Relaxed crystal structures

Na2NiF5 (C2/c), relaxed in r2SCAN+U:
{"group": "C2/c", "cell": {"a": 10.656, "b": 5.188, "c": 7.52, "beta": 110.51}, "sites": [["Na", "8f", 0.1674, 0.4612, 0.3332], ["Ni", "4a", 0, 0, 0], ["F", "4e", 0, 0.1346, 0.25], ["F", "8f", 0.1296, 0.2309, 1.023], ["F", "8f", 0.132, 0.7601, 0.1041]]}

NiInF6 (P2/c), relaxed in r2SCAN+U:
{"group": "P2/c", "cell": {"a": 5.457, "b": 4.926, "c": 7.432, "beta": 96.64}, "sites": [["Ni", "2a", 0, 0, 0], ["In", "2b", 0.5, 0.5, 0], ["F", "2e", 0, 0.8657, 0.25], ["F", "2f", 0.5, 0.6642, 0.25], ["F", "4g", 0.3085, 0.1667, 0.0753], ["F", "4g", 0.1551, 0.7005, 0.9364]]}

PbNiF4 (C2/c), relaxed in r2SCAN+U:
{"group": "C2/c", "cell": {"a": 12.111, "b": 5.073, "c": 5.528, "beta": 108.79}, "sites": [["Pb", "4e", 0, 0.2236, 0.25], ["Ni", "4c", 0.25, 0.25, 0], ["F", "8f", 0.185, 0.0533, 0.6624], ["F", "8f", 0.0956, 0.4061, 0.9598]]}

BaNiF4 (C2/c), relaxed in r2SCAN+U:
{"group": "C2/c", "cell": {"a": 12.113, "b": 5.115, "c": 5.924, "beta": 109.55}, "sites": [["Ba", "4e", 0, 0.2026, 0.25], ["Ni", "4c", 0.25, 0.25, 0], ["F", "8f", 0.1894, 0.0535, 0.6724], ["F", "8f", 0.0919, 0.3688, 0.9425]]}

Na3NiF6 (P21/m), relaxed in r2SCAN+U:
{"group": "P2_1/m", "cell": {"a": 5.406, "b": 7.89, "c": 5.621, "beta": 89.47}, "sites": [["Ni", "2a", 0, 0, 0], ["Na", "2d", 0.5, 0, 0.5], ["Na", "2e", 1.0024, 0.25, 0.5513], ["Na", "2e", 0.5098, 0.25, 0.0706], ["F", "2e", 0.1073, 0.25, 0.9554], ["F", "2e", 0.3901, 0.25, 0.4443], ["F", "4f", 0.7214, 0.054, 0.8415], ["F", "4f", 0.8477, 0.0535, 0.2776]]}
